Relaxed crystal structures

Bi2ScO4I (P4/mmm), relaxed in r2SCAN:
{"group": "P4/mmm", "cell": {"a": 3.813, "c": 9.644}, "sites": [["Sc", "1a", 0, 0, 0], ["Bi", "2h", 0.5, 0.5, 0.2492], ["O", "4i", 0, 0.5, 0.1319], ["I", "1b", 0, 0, 0.5]]}

LuBi2AuO4 (P4/mmm), relaxed in r2SCAN:
{"group": "P4/mmm", "cell": {"a": 3.821, "c": 9.01}, "sites": [["Lu", "1a", 0, 0, 0], ["Bi", "2h", 0.5, 0.5, 0.2759], ["O", "4i", 0, 0.5, 0.1493], ["Au", "1b", 0, 0, 0.5]]}

Bi2InO4Br (P4/mmm), relaxed in r2SCAN:
{"group": "P4/mmm", "cell": {"a": 3.823, "c": 9.251}, "sites": [["In", "1a", 0, 0, 0], ["Bi", "2h", 0.5, 0.5, 0.2645], ["O", "4i", 0, 0.5, 0.1427], ["Br", "1b", 0, 0, 0.5]]}

BiSb2O4I (P4/mmm), relaxed in r2SCAN:
{"group": "P4/mmm", "cell": {"a": 3.881, "c": 9.638}, "sites": [["Bi", "1a", 0, 0, 0], ["Sb", "2h", 0.5, 0.5, 0.2604], ["O", "4i", 0, 0.5, 0.1565], ["I", "1b", 0, 0, 0.5]]}
